Relaxed structures from a DFT study of these cases:
- an O vacancy with added S near the interface of amorphous SiO2 on amorphous InGaZnO4 (model 2)
- an O vacancy near the interface of amorphous SiO2 on amorphous InGaZnO4 (model 2)

They can include metastable forms and reference structures, such as a clean host or a free molecule. Learned potentials proposed many of the starting structures, and made any amorphous part.

A periodic cell (Ga20In20O149SSi35Zn20, charge +2), relaxed in r2SCAN:
245
Lattice="11 0 0 0 11 0 0 0 26.7144" pbc="T T T"
O 3.551 9.048 0.147
O 6.925 1.324 0.209
Zn 8.918 0.975 0.26
Zn 10.494 3.339 0.456
O 7.195 3.858 0.577
O 6.64 6.861 0.64
O 6.797 9.445 0.877
Zn 5.764 0.056 0.955
O 9.691 10.399 1.073
Ga 2.495 10.507 1.145
Zn 2.909 7.61 1.347
Zn 0.647 5.997 1.442
Zn 2.19 2.579 1.614
O 9.36 2.348 1.705
O 4.05 6.134 1.734
S 9.826 7.411 1.718
O 4.151 0.027 1.839
O 0.745 4.091 1.802
O 1.39 9.093 1.755
O 8.945 5.956 1.885
O 1.522 0.845 2.098
Zn 10.493 0.772 2.489
In 8.265 9.387 2.477
In 5.809 6.675 2.577
In 7.831 3.358 2.708
O 3.219 3.286 2.999
O 1.623 6.725 2.963
O 6.46 2.036 3.435
In 3.061 5.284 3.44
O 7.408 7.7 3.527
Ga 4.537 10.232 3.521
O 8.873 0.008 3.566
O 6.848 5.104 3.617
Ga 1.513 8.494 3.644
O 3.458 8.75 3.633
O 6.37 10.232 3.704
In 0.205 3.706 3.828
Ga 8.567 6.085 3.926
Zn 4.641 2.41 3.972
Zn 1.874 0.811 4.238
O 0.165 1.721 4.214
O 9.225 4.192 4.192
O 4.572 6.402 4.433
O 3.814 0.622 4.488
Ga 7.246 0.753 4.554
O 0.854 10.01 4.555
O 9.906 6.925 4.765
O 1.559 4.708 5.124
Zn 10.035 0.162 5.175
Zn 6.865 8.7 5.221
Ga 5.773 5.19 5.346
O 4.452 3.817 5.395
O 1.763 7.801 5.519
Ga 3.688 7.803 5.464
O 8.617 1.47 5.654
O 5.003 9.095 5.906
O 8.308 9.658 6.103
O 6.17 0.989 6.243
Ga 2.752 3.658 6.191
O 6.643 6.758 6.169
O 2.404 1.83 6.295
In 0.199 6.382 6.253
O 7.037 4.222 6.377
Ga 1.065 9.509 6.436
In 4.25 0.16 6.542
In 9.095 3.305 6.456
O 10.996 0.028 6.879
O 3.936 6.727 7.001
O 9.519 5.271 7.166
O 2.675 9.898 7.235
Zn 7.906 0.431 7.348
Ga 0.917 1.506 7.429
Zn 6.248 2.694 7.352
O 10.979 3.081 7.398
Ga 7.735 5.814 7.353
Zn 5.527 7.76 7.509
O 10.875 8.368 7.462
Ga 9.042 8.864 7.583
O 2.853 4.165 7.927
O 8.091 2.304 8.152
O 1.056 6.103 8.217
O 8.222 7.413 8.35
Ga 2.97 6.023 8.383
O 4.414 0.652 8.592
Zn 0.114 4.456 8.815
O 8.38 10.143 8.792
Zn 3.355 2.533 8.887
O 5.41 3.078 9.016
O 5.417 8.803 9.021
O 1.689 1.441 9.089
O 7.194 5.248 9.07
In 3.519 9.748 9.176
Ga 0.655 7.862 9.259
O 2.57 7.771 9.524
O 4.21 5.821 9.784
Ga 8.726 6.178 9.829
Ga 8.605 2.708 9.865
Ga 5.655 4.665 9.934
O 0.504 9.616 10.035
O 9.978 1.513 10.138
Zn 9.806 10.576 10.077
O 9.489 4.391 10.181
O 10.326 7.093 10.243
In 7 8.934 10.335
In 5.257 1.351 10.471
Ga 0.704 1.979 10.525
O 3.684 2.668 10.85
O 1.032 3.827 10.769
O 7.346 2.147 11.115
Ga 3.716 7.093 11.137
O 3.486 10.62 11.059
O 7.874 7.115 11.18
O 6.078 10.627 11.309
O 8.704 9.731 11.539
Ga 2.716 3.93 11.659
O 5.898 4.744 11.755
O 5.321 7.889 11.846
In 1.567 10.126 11.753
Zn 10.563 4.669 11.939
O 0.917 1.114 12.107
O 2.99 5.693 12.216
In 9.649 7.947 12.27
O 2.714 8.273 12.258
In 7.586 0.376 12.489
Zn 6.92 3.393 12.684
O 10.785 6.305 12.845
In 6.688 6.411 12.783
In 4.386 9.649 12.766
Zn 1.466 7.061 13.171
O 0.315 9.059 13.295
O 2.544 3.438 13.42
O 6.147 1.849 13.476
O 8.079 4.744 13.52
O 10.332 3.469 13.595
O 9.003 0.724 13.83
O 8.159 7.574 13.833
O 2.455 10.479 13.797
In 0.927 2.103 13.908
O 5.631 10.482 14.165
In 3.454 5.081 14.26
O 5.264 6.232 14.398
Si 1.146 9.852 14.486
Si 9.167 4.102 14.569
Si 5.599 0.994 14.755
O 0.178 0.074 14.982
O 2.165 6.516 15.063
Si 9.535 10.977 15.129
O 4.14 1.519 15.235
O 8.978 9.488 15.314
O 8.293 3.017 15.4
Si 8.164 8.107 15.362
O 4.021 8.249 15.608
O 1.626 2.468 15.744
O 9.844 5.015 15.746
Si 5.291 7.245 15.703
O 6.596 8.152 15.796
O 1.43 8.921 15.764
O 6.6 1.14 16.03
Si 2.518 7.771 16.05
Si 3.154 2.408 16.139
O 3.861 3.983 16.136
O 9.198 0.78 16.477
Si 7.99 1.845 16.465
O 8.861 7.237 16.511
O 5.073 6.224 16.944
Si 9.393 5.833 17.076
Si 4.644 4.739 17.404
O 2.546 7.501 17.627
O 3.165 1.961 17.679
O 5.919 3.877 17.792
O 8.234 5.062 17.906
O 7.987 2.407 17.972
O 10.557 6.165 18.152
O 0.741 0.779 18.412
Si 7.391 3.809 18.466
O 3.64 4.806 18.644
Si 2.012 1.77 18.787
Si 2.576 7.905 19.192
O 1.374 3.172 19.276
O 9.857 9.775 19.265
O 2.981 9.445 19.457
Si 10.848 0.052 19.566
Si 10.85 6.544 19.704
O 1.132 7.515 19.784
O 2.882 1.08 19.973
O 3.656 7.029 20
O 7.317 3.781 20.072
Si 3.783 5.435 20.137
O 9.909 1.129 20.365
O 9.687 7.42 20.439
O 0.095 5.146 20.511
Si 2.55 10.599 20.517
Si 9.287 8.979 20.601
O 0.951 10.51 20.641
Si 1.234 3.999 20.655
O 5.223 5.187 20.754
O 2.628 4.744 21.026
O 7.696 9.02 20.982
Si 6.51 4.426 21.306
Si 9.368 0.576 21.794
O 0.953 2.911 21.828
O 7.746 0.509 21.925
O 9.806 9.967 21.851
O 7.457 5.51 22.015
O 3.202 10.478 21.967
Si 7.236 9.975 22.235
O 5.987 3.279 22.32
O 5.65 9.796 22.359
O 9.999 1.509 22.956
Si 4.407 10.586 23.002
Si 0.417 2.258 23.182
Si 8.269 5.87 23.343
O 8.869 7.381 23.331
O 4.944 1.068 23.351
O 9.632 4.973 23.377
Si 5.375 2.589 23.614
O 7.843 9.691 23.739
O 1.355 1.191 24.002
O 3.994 3.283 24.188
O 0.406 3.428 24.31
O 0.956 5.96 24.357
Si 8.881 8.62 24.361
O 3.851 9.93 24.374
Si 10.756 4.878 24.499
O 7.383 5.576 24.643
O 6.482 2.741 24.813
O 3.243 7.333 24.82
O 10.321 9.135 24.832
Si 2.154 6.288 25.394
O 5.608 8.377 25.403
Si 4.015 8.672 25.354
Si 1.169 1.208 25.614
Si 3.479 3.418 25.701
O 8.192 8.069 25.774
O 2.833 4.881 25.906
O 10.118 4.918 26.04
O 10.712 1.656 26.178
O 2.32 2.319 26.231
O 1.542 10.753 26.234
Si 6.332 2.775 26.421
In 8.112 5.598 26.512
Si 6.753 8.236 26.502
O 4.726 3.031 26.707
O 1.459 6.998 26.687
In 0.058 9.158 26.71

A periodic cell (Ga20In20O149SSi35Zn20, charge +3, net moment 1 μB), relaxed in r2SCAN:
245
Lattice="11 0 0 0 11 0 0 0 26.7144" pbc="T T T"
Zn 8.944 0.93 0.207
O 6.926 1.322 0.151
O 3.601 9.065 0.171
Zn 10.59 3.292 0.43
O 7.228 3.832 0.543
O 6.616 6.788 0.631
Zn 5.741 0.015 0.77
O 6.763 9.4 0.872
O 9.67 10.299 1.104
Ga 2.569 10.556 1.118
Zn 2.735 7.616 1.227
Zn 0.221 6.03 1.462
O 9.415 2.28 1.643
Zn 2.259 2.637 1.622
O 9.277 5.979 1.731
O 3.847 6.155 1.659
O 1.431 9.16 1.726
O 4.225 0.067 1.825
O 0.828 4.113 1.782
O 1.593 0.885 2.062
Zn 10.583 0.791 2.425
In 5.644 6.604 2.468
In 8.2 9.477 2.499
In 7.846 3.284 2.595
O 1.335 6.814 2.924
O 3.235 3.319 3.094
In 2.844 5.348 3.321
O 7.351 7.624 3.315
O 6.771 5.052 3.45
O 6.511 2.018 3.467
Ga 8.517 6.023 3.454
Ga 4.607 10.247 3.48
O 8.924 0.097 3.624
Ga 1.645 8.589 3.59
O 3.577 8.708 3.589
In 0.191 3.781 3.779
O 6.45 10.184 3.781
Zn 4.706 2.451 3.977
O 0.261 1.798 4.136
O 9.2 4.271 4.073
Zn 2.025 0.947 4.23
O 4.487 6.285 4.388
O 3.957 0.629 4.506
O 1.162 10.141 4.531
Ga 7.311 0.787 4.598
S 9.718 8.535 4.637
O 9.766 6.931 4.667
Zn 6.688 8.491 5.038
Zn 10.231 0.448 5.115
O 1.582 4.761 5.162
Ga 5.813 5.141 5.237
Ga 3.711 7.734 5.447
O 1.787 7.799 5.465
O 4.61 3.69 5.577
O 8.696 1.488 5.738
O 8.599 8.938 5.759
O 5.015 9.037 5.914
O 6.582 6.74 6.114
O 2.4 1.853 6.246
Ga 2.823 3.668 6.182
O 6.284 0.943 6.29
O 7.134 4.255 6.286
In 0.392 6.315 6.315
In 9.15 3.395 6.446
Ga 1.157 9.546 6.381
In 4.343 0.116 6.55
O 0.048 0.033 6.821
O 9.577 5.403 6.996
O 3.913 6.72 7.016
O 2.735 9.895 7.246
Zn 6.196 2.81 7.258
Ga 7.763 5.857 7.268
Ga 0.947 1.529 7.419
O 10.991 3.106 7.445
O 10.994 8.339 7.434
Zn 7.99 0.679 7.458
Zn 5.514 7.729 7.536
Ga 9.194 8.796 7.631
O 2.838 4.152 7.94
O 8.087 2.493 8.162
O 1.101 6.089 8.328
O 8.216 7.432 8.308
Ga 3.014 5.999 8.427
O 8.532 10.224 8.516
O 4.44 0.664 8.593
Zn 3.379 2.517 8.88
Zn 0.255 4.396 8.918
O 5.423 3.106 8.981
O 7.224 5.27 8.993
O 5.44 8.835 9.006
O 1.707 1.423 9.078
In 3.53 9.772 9.2
Ga 0.708 7.863 9.296
O 2.606 7.784 9.579
O 4.272 5.852 9.794
Ga 8.726 6.183 9.803
Ga 8.633 2.757 9.885
Ga 5.707 4.678 9.908
O 0.503 9.63 10.016
Zn 9.783 10.57 10.033
O 9.977 1.509 10.087
O 9.517 4.424 10.191
O 10.28 7.174 10.199
In 5.315 1.386 10.448
Ga 0.71 1.929 10.521
In 6.846 8.838 10.491
O 3.707 2.648 10.837
O 1.043 3.784 10.776
O 7.372 2.14 11.108
O 3.462 10.59 11.091
Ga 3.709 7.087 11.175
O 7.857 7.059 11.182
O 6.048 10.645 11.322
O 8.646 9.711 11.436
Ga 2.738 3.895 11.664
O 5.949 4.722 11.726
In 1.546 10.098 11.76
O 5.322 7.894 11.879
Zn 10.558 4.636 11.97
O 0.887 1.084 12.109
O 3.006 5.659 12.216
In 9.639 7.948 12.239
O 2.71 8.246 12.316
In 7.571 0.36 12.496
Zn 6.938 3.375 12.696
O 10.789 6.308 12.792
In 6.706 6.36 12.819
In 4.332 9.659 12.835
Zn 1.458 7.029 13.208
O 0.281 9.065 13.282
O 2.541 3.402 13.413
O 6.155 1.843 13.482
O 8.097 4.73 13.528
O 10.337 3.446 13.604
O 9.012 0.691 13.81
O 8.16 7.59 13.806
O 2.426 10.475 13.813
In 0.929 2.067 13.918
O 5.646 10.479 14.171
In 3.441 5.035 14.282
O 5.253 6.193 14.388
Si 1.116 9.833 14.492
Si 9.178 4.082 14.587
Si 5.603 0.993 14.766
O 0.164 0.057 15.002
O 2.151 6.47 15.074
Si 9.519 10.969 15.136
O 4.131 1.498 15.223
Si 8.155 8.097 15.349
O 8.954 9.485 15.32
O 8.29 3.004 15.405
O 4.003 8.216 15.577
O 1.629 2.459 15.745
Si 5.278 7.215 15.691
O 1.403 8.871 15.742
O 9.862 4.997 15.75
O 6.583 8.123 15.767
O 6.588 1.149 16.048
Si 2.505 7.738 16.049
O 3.87 3.946 16.148
Si 3.153 2.376 16.151
O 9.183 0.776 16.479
Si 7.982 1.846 16.488
O 8.859 7.217 16.479
O 5.064 6.2 16.932
Si 9.393 5.824 17.073
Si 4.641 4.72 17.417
O 2.545 7.491 17.625
O 3.161 1.898 17.678
O 5.913 3.868 17.831
O 8.221 5.061 17.884
O 7.989 2.413 17.991
O 10.546 6.163 18.152
O 0.726 0.745 18.425
Si 7.395 3.818 18.487
O 3.62 4.804 18.637
Si 2.003 1.734 18.79
O 1.381 3.157 19.24
Si 2.562 7.895 19.193
O 9.846 9.736 19.287
O 2.966 9.435 19.45
Si 10.835 0.017 19.581
Si 10.843 6.525 19.709
O 1.115 7.511 19.777
O 2.865 1.06 19.99
O 3.635 7.019 20.007
O 7.356 3.824 20.094
Si 3.776 5.426 20.133
O 9.889 1.086 20.381
O 0.105 5.121 20.495
O 9.676 7.381 20.461
Si 2.537 10.575 20.526
Si 1.243 3.972 20.627
Si 9.28 8.941 20.626
O 5.232 5.197 20.72
O 0.94 10.484 20.659
O 2.635 4.712 21.02
O 7.69 8.986 21.019
Si 6.499 4.435 21.314
Si 9.377 0.534 21.821
O 0.959 2.859 21.774
O 9.805 9.922 21.879
O 7.76 0.474 21.99
O 3.191 10.43 21.975
O 7.395 5.507 22.104
O 5.938 3.257 22.272
Si 7.239 9.94 22.273
O 5.65 9.806 22.386
O 10.037 1.462 22.97
Si 4.392 10.582 23.007
Si 0.459 2.215 23.142
O 4.866 1.085 23.355
O 9.609 4.885 23.358
Si 8.27 5.82 23.404
O 8.914 7.319 23.407
Si 5.329 2.603 23.584
O 7.825 9.617 23.782
O 1.415 1.164 23.966
O 3.977 3.348 24.169
O 0.471 3.397 24.257
O 0.911 5.962 24.31
Si 8.892 8.579 24.405
O 3.872 9.916 24.392
Si 10.764 4.818 24.451
O 7.444 5.55 24.745
O 6.456 2.742 24.765
O 3.14 7.361 24.916
O 10.321 9.149 24.853
Si 2.03 6.3 25.42
O 5.607 8.303 25.4
Si 4.021 8.658 25.368
Si 1.223 1.207 25.573
Si 3.464 3.473 25.682
O 2.751 4.907 25.919
O 8.241 8.05 25.862
O 10.187 4.836 26.004
O 10.748 1.593 26.145
O 2.343 2.331 26.208
O 1.614 10.757 26.205
Si 6.334 2.792 26.37
Si 6.748 8.167 26.509
In 8.239 5.602 26.597
O 4.732 3.096 26.679
O 1.223 7.009 26.692
In 0.129 9.216 26.686

A periodic cell (Ga20In20O149SSi35Zn20, charge +4), relaxed in r2SCAN:
245
Lattice="11 0 0 0 11 0 0 0 26.7144" pbc="T T T"
Zn 8.953 0.938 0.213
O 6.94 1.334 0.184
O 3.61 9.066 0.184
Zn 10.593 3.3 0.424
O 7.243 3.841 0.554
O 6.624 6.793 0.638
Zn 5.747 0.016 0.769
O 6.778 9.407 0.877
O 9.681 10.304 1.116
Ga 2.583 10.553 1.126
Zn 2.743 7.612 1.219
Zn 0.223 6.031 1.43
Zn 2.275 2.627 1.608
O 9.433 2.293 1.66
O 9.285 5.986 1.728
O 3.856 6.149 1.651
O 1.429 9.161 1.727
O 4.236 0.069 1.835
O 0.836 4.12 1.793
O 1.607 0.882 2.077
Zn 10.598 0.778 2.419
In 5.652 6.593 2.462
In 8.196 9.486 2.501
In 7.848 3.282 2.591
O 1.343 6.805 2.904
O 3.217 3.316 3.099
In 2.845 5.346 3.305
O 7.352 7.621 3.312
O 6.789 5.05 3.446
Ga 8.524 6.027 3.445
O 6.511 2.031 3.477
Ga 4.611 10.246 3.488
O 8.922 0.101 3.626
Ga 1.648 8.581 3.584
O 3.58 8.706 3.585
In 0.186 3.755 3.756
O 6.455 10.186 3.78
Zn 4.696 2.446 3.983
O 0.256 1.79 4.133
O 9.219 4.279 4.051
Zn 2.029 0.943 4.251
O 4.489 6.281 4.369
O 3.969 0.624 4.521
O 1.174 10.132 4.529
Ga 7.311 0.793 4.601
O 9.789 6.938 4.631
S 9.719 8.54 4.605
Zn 6.697 8.482 5.038
Zn 10.225 0.446 5.116
O 1.544 4.753 5.125
Ga 5.805 5.136 5.237
Ga 3.714 7.731 5.438
O 1.788 7.78 5.447
O 4.581 3.708 5.549
O 8.7 1.501 5.733
O 8.609 8.927 5.736
O 5.024 9.028 5.9
O 6.575 6.729 6.099
O 2.371 1.868 6.21
Ga 2.803 3.674 6.17
O 6.297 0.938 6.29
O 7.125 4.241 6.276
In 0.387 6.326 6.309
Ga 1.163 9.551 6.378
In 9.141 3.392 6.468
In 4.37 0.088 6.56
O 0.053 0.038 6.81
O 9.569 5.409 6.927
O 3.912 6.708 6.997
O 2.747 9.877 7.234
Zn 6.211 2.8 7.278
Ga 7.761 5.855 7.254
Ga 0.94 1.54 7.412
O 10.995 3.125 7.425
O 10.997 8.336 7.401
Zn 8.004 0.676 7.462
Zn 5.509 7.712 7.539
Ga 9.198 8.788 7.622
O 2.831 4.161 7.921
O 8.087 2.488 8.167
O 1.09 6.084 8.305
O 8.217 7.42 8.28
Ga 3.009 6.01 8.424
O 8.549 10.219 8.5
O 4.437 0.662 8.586
Zn 3.381 2.527 8.874
Zn 0.268 4.39 8.933
O 5.412 3.107 8.975
O 7.225 5.262 8.972
O 5.442 8.838 8.991
O 1.71 1.437 9.06
In 3.527 9.767 9.205
Ga 0.706 7.866 9.293
O 2.601 7.771 9.554
O 4.278 5.858 9.779
Ga 8.719 6.178 9.8
Ga 8.634 2.748 9.899
Ga 5.708 4.679 9.903
O 0.509 9.636 9.995
Zn 9.775 10.565 10.046
O 9.988 1.505 10.057
O 9.517 4.421 10.176
O 10.263 7.188 10.17
In 5.304 1.386 10.462
Ga 0.716 1.921 10.517
In 6.829 8.831 10.503
O 3.697 2.647 10.828
O 1.042 3.779 10.767
O 7.366 2.132 11.107
O 3.456 10.585 11.09
Ga 3.71 7.073 11.181
O 7.845 7.052 11.172
O 6.039 10.642 11.311
O 8.634 9.706 11.432
Ga 2.733 3.889 11.67
O 5.957 4.717 11.714
In 1.537 10.092 11.758
O 5.315 7.892 11.881
Zn 10.552 4.624 11.975
O 0.884 1.08 12.103
O 3.01 5.648 12.214
In 9.628 7.947 12.24
O 2.699 8.238 12.297
In 7.537 0.34 12.524
Zn 6.942 3.371 12.698
O 10.791 6.311 12.758
In 6.704 6.35 12.824
In 4.313 9.646 12.853
Zn 1.453 7.026 13.215
O 0.276 9.057 13.273
O 2.529 3.395 13.414
O 6.129 1.852 13.475
O 8.103 4.73 13.512
O 10.335 3.447 13.602
O 9.01 0.698 13.793
O 8.155 7.586 13.799
O 2.42 10.462 13.808
In 0.918 2.059 13.923
O 5.658 10.488 14.151
In 3.429 5.022 14.296
O 5.244 6.182 14.38
Si 1.106 9.826 14.489
Si 9.175 4.085 14.587
Si 5.592 0.999 14.766
O 0.155 0.055 14.987
O 2.141 6.468 15.071
Si 9.508 10.974 15.126
O 4.117 1.482 15.229
Si 8.148 8.099 15.344
O 8.932 9.494 15.297
O 8.28 3.008 15.394
O 3.995 8.213 15.556
O 1.62 2.45 15.747
O 9.855 5.005 15.745
Si 5.268 7.207 15.683
O 1.392 8.865 15.737
O 6.575 8.113 15.755
O 6.585 1.154 16.04
Si 2.5 7.737 16.047
Si 3.142 2.364 16.161
O 3.859 3.936 16.153
O 9.179 0.783 16.466
Si 7.978 1.853 16.484
O 8.866 7.23 16.472
O 5.043 6.195 16.923
Si 9.387 5.832 17.071
Si 4.631 4.715 17.42
O 2.549 7.499 17.622
O 3.151 1.891 17.688
O 5.908 3.867 17.826
O 8.207 5.073 17.872
O 7.99 2.422 17.985
O 10.536 6.164 18.155
O 0.72 0.745 18.442
Si 7.391 3.826 18.481
O 3.619 4.8 18.647
Si 1.998 1.732 18.806
Si 2.561 7.898 19.194
O 1.378 3.156 19.255
O 9.839 9.741 19.306
O 2.963 9.438 19.458
Si 10.832 0.018 19.6
Si 10.839 6.528 19.711
O 1.113 7.51 19.772
O 2.861 1.061 20.007
O 3.635 7.021 20.006
O 7.353 3.834 20.089
Si 3.773 5.429 20.14
O 9.891 1.087 20.407
O 0.099 5.125 20.501
O 9.676 7.382 20.472
Si 2.535 10.573 20.537
Si 1.239 3.98 20.635
Si 9.278 8.941 20.642
O 5.225 5.198 20.739
O 0.937 10.482 20.677
O 2.63 4.721 21.03
O 7.689 8.983 21.041
Si 6.503 4.442 21.314
Si 9.381 0.53 21.844
O 0.955 2.877 21.796
O 9.803 9.916 21.902
O 7.763 0.474 22.021
O 3.19 10.427 21.988
O 7.406 5.514 22.102
O 5.961 3.266 22.288
Si 7.24 9.94 22.292
O 5.652 9.807 22.412
O 10.045 1.453 22.997
Si 4.392 10.591 23.015
Si 0.461 2.218 23.154
O 4.862 1.096 23.361
O 9.609 4.873 23.376
Si 8.275 5.818 23.403
O 8.935 7.31 23.425
Si 5.341 2.607 23.589
O 7.824 9.607 23.804
O 1.428 1.173 23.98
O 3.994 3.36 24.184
O 0.469 3.389 24.289
O 0.92 5.96 24.31
Si 8.902 8.576 24.411
O 3.877 9.935 24.413
Si 10.772 4.819 24.457
O 7.441 5.55 24.745
O 6.464 2.733 24.782
O 3.149 7.37 24.925
O 10.329 9.154 24.866
Si 2.038 6.306 25.415
O 5.615 8.313 25.412
Si 4.029 8.669 25.373
Si 1.236 1.216 25.583
Si 3.478 3.486 25.693
O 2.755 4.916 25.934
O 8.258 8.041 25.878
O 10.206 4.855 26.023
O 10.762 1.59 26.175
O 2.353 2.342 26.229
O 1.628 10.767 26.219
Si 6.343 2.799 26.382
Si 6.761 8.17 26.513
In 8.246 5.613 26.586
O 4.742 3.108 26.699
O 1.225 7.021 26.687
In 0.147 9.231 26.682

A periodic cell (Ga20In20O149SSi35Zn20, charge +2), relaxed in r2SCAN:
245
Lattice="11 0 0 0 11 0 0 0 26.7144" pbc="T T T"
O 1.222 6.994 0.007
Zn 8.935 0.909 0.233
O 6.914 1.296 0.194
O 3.588 9.038 0.203
Zn 10.578 3.28 0.437
O 7.217 3.811 0.565
O 6.66 6.789 0.665
O 6.797 9.39 0.904
Zn 5.782 0.017 0.97
O 9.66 10.285 1.05
Ga 2.556 10.53 1.162
Zn 2.75 7.6 1.329
Zn 0.214 6.006 1.497
O 9.402 2.283 1.64
Zn 2.23 2.594 1.63
O 3.935 6.139 1.643
O 9.269 5.877 1.746
O 1.402 9.149 1.727
O 0.805 4.069 1.806
O 4.191 0.026 1.893
O 1.542 0.865 2.079
Zn 10.547 0.792 2.468
In 5.685 6.638 2.515
In 8.256 9.409 2.518
In 7.838 3.262 2.624
O 1.442 6.726 2.855
O 3.226 3.277 3.076
In 2.907 5.298 3.292
O 6.483 1.993 3.441
O 7.367 7.613 3.396
O 8.902 0.11 3.538
O 6.781 5.039 3.473
Ga 8.522 5.997 3.486
Ga 1.418 8.557 3.612
O 3.444 8.682 3.573
Ga 4.547 10.175 3.571
O 6.413 10.187 3.718
In 0.173 3.738 3.794
Zn 4.694 2.419 4.003
O 9.188 4.213 4.085
S 10.113 8.417 4.054
O 0.197 1.772 4.205
Zn 1.975 0.956 4.276
O 4.487 6.294 4.375
O 3.907 0.628 4.512
O 9.889 6.816 4.526
Ga 7.278 0.734 4.579
O 1.168 10.19 4.62
Zn 10.113 0.289 5.142
O 1.535 4.745 5.125
Zn 6.848 8.64 5.168
Ga 5.79 5.16 5.258
Ga 3.651 7.752 5.379
O 4.538 3.739 5.52
O 1.729 7.788 5.487
O 8.64 1.486 5.679
O 4.948 9.076 5.81
O 6.589 6.769 6.106
Ga 2.778 3.695 6.176
O 8.16 9.671 6.154
O 6.19 0.991 6.251
O 2.375 1.877 6.266
O 7.082 4.252 6.315
In 0.294 6.369 6.27
Ga 1.101 9.57 6.426
In 4.282 0.132 6.547
In 9.094 3.335 6.45
O 10.977 0.054 6.885
O 9.537 5.365 6.912
O 3.892 6.744 6.966
Zn 6.22 2.747 7.275
Ga 7.753 5.866 7.257
O 2.69 9.914 7.277
Zn 7.889 0.454 7.366
Ga 0.904 1.544 7.418
O 10.952 3.119 7.441
O 10.886 8.385 7.415
Zn 5.48 7.782 7.45
Ga 9.049 8.91 7.561
O 2.8 4.189 7.931
O 8.072 2.341 8.141
O 1.058 6.125 8.261
O 8.271 7.412 8.284
Ga 2.983 6.053 8.388
O 4.431 0.675 8.589
O 8.396 10.155 8.806
Zn 3.371 2.549 8.867
Zn 0.262 4.419 8.886
O 5.408 3.126 8.965
O 7.243 5.259 8.986
O 5.438 8.828 8.966
O 1.699 1.468 9.068
Ga 0.661 7.891 9.249
In 3.541 9.765 9.194
O 2.581 7.782 9.536
Ga 8.63 2.734 9.839
O 4.252 5.859 9.757
Ga 8.742 6.2 9.785
Ga 5.703 4.707 9.875
O 0.513 9.639 10.023
O 9.991 1.529 10.131
Zn 9.809 10.592 10.092
O 9.518 4.418 10.153
O 10.321 7.138 10.232
In 7.003 8.958 10.311
In 5.324 1.403 10.422
Ga 0.724 1.958 10.525
O 3.707 2.657 10.832
O 1.054 3.815 10.771
O 7.37 2.163 11.094
Ga 3.726 7.098 11.137
O 7.87 7.126 11.136
O 3.477 10.61 11.073
O 6.083 10.654 11.273
O 8.702 9.74 11.546
Ga 2.75 3.915 11.653
O 5.949 4.759 11.698
O 5.33 7.912 11.829
In 1.567 10.106 11.759
Zn 10.557 4.663 11.934
O 0.922 1.101 12.108
O 3.024 5.677 12.202
In 9.651 7.949 12.25
O 2.722 8.258 12.275
In 7.576 0.375 12.493
Zn 6.944 3.408 12.657
O 10.791 6.305 12.823
In 6.695 6.423 12.755
In 4.388 9.66 12.767
Zn 1.468 7.051 13.174
O 0.318 9.052 13.296
O 2.552 3.427 13.411
O 6.163 1.878 13.47
O 8.094 4.75 13.512
O 10.341 3.469 13.591
O 9.006 0.727 13.825
O 8.166 7.573 13.813
O 2.459 10.47 13.806
In 0.931 2.096 13.906
O 5.67 10.504 14.132
In 3.458 5.066 14.262
O 5.269 6.223 14.373
Si 1.148 9.844 14.491
Si 9.176 4.105 14.566
Si 5.616 1.013 14.742
O 0.179 0.067 14.983
O 2.167 6.498 15.062
Si 9.534 10.977 15.124
O 4.145 1.507 15.214
Si 8.166 8.102 15.344
O 8.975 9.487 15.303
O 8.305 3.023 15.402
O 4.023 8.233 15.598
O 1.637 2.462 15.739
O 9.855 5.017 15.742
Si 5.295 7.229 15.683
O 6.596 8.145 15.77
O 1.431 8.903 15.763
O 6.603 1.158 16.028
Si 2.522 7.755 16.048
Si 3.164 2.386 16.136
O 3.878 3.958 16.138
O 9.196 0.777 16.475
Si 7.998 1.853 16.47
O 8.858 7.232 16.496
O 5.087 6.203 16.921
Si 9.394 5.832 17.072
Si 4.656 4.725 17.403
O 2.554 7.482 17.624
O 3.175 1.903 17.665
O 5.927 3.869 17.817
O 8.236 5.062 17.902
O 7.999 2.411 17.979
O 10.555 6.165 18.149
O 0.749 0.733 18.427
Si 7.404 3.812 18.484
O 3.644 4.801 18.634
Si 2.027 1.724 18.784
O 1.401 3.141 19.244
Si 2.58 7.882 19.191
O 9.873 9.726 19.296
O 2.982 9.422 19.452
Si 10.859 0.009 19.587
Si 10.857 6.514 19.708
O 1.137 7.49 19.784
O 2.898 1.046 19.978
O 3.66 7.01 20.002
O 7.346 3.798 20.093
Si 3.793 5.417 20.132
O 9.911 1.079 20.383
O 0.113 5.103 20.487
O 9.698 7.374 20.467
Si 2.566 10.566 20.529
Si 1.255 3.959 20.629
Si 9.303 8.935 20.637
O 5.237 5.176 20.742
O 0.967 10.484 20.665
O 2.643 4.711 21.013
O 7.715 8.981 21.034
Si 6.505 4.406 21.329
Si 9.401 0.529 21.826
O 0.983 2.847 21.779
O 9.834 9.919 21.882
O 7.784 0.468 21.993
O 3.224 10.418 21.974
O 7.413 5.474 22.109
O 5.946 3.236 22.299
Si 7.266 9.935 22.293
O 5.678 9.797 22.413
O 10.058 1.461 22.97
Si 4.408 10.559 23.033
Si 0.481 2.211 23.154
O 4.867 1.067 23.377
O 9.634 4.888 23.36
Si 8.281 5.802 23.413
O 8.897 7.311 23.404
Si 5.334 2.583 23.615
O 7.867 9.622 23.794
O 1.429 1.157 23.981
O 3.984 3.334 24.196
O 0.493 3.399 24.256
O 0.93 5.957 24.334
Si 8.913 8.559 24.42
O 3.877 9.878 24.403
Si 10.781 4.817 24.464
O 6.458 2.711 24.798
O 7.458 5.521 24.753
O 3.157 7.338 24.945
O 10.359 9.087 24.856
O 5.617 8.295 25.438
Si 4.026 8.639 25.412
Si 2.037 6.295 25.462
Si 1.226 1.194 25.592
Si 3.465 3.46 25.711
O 8.253 8.037 25.868
O 10.188 4.821 26.006
O 2.751 4.891 25.95
O 10.747 1.592 26.138
O 2.338 2.322 26.227
O 1.626 10.751 26.222
Si 6.327 2.76 26.407
Si 6.77 8.167 26.539
In 8.232 5.569 26.616
O 4.727 3.072 26.704
In 0.142 9.204 26.703
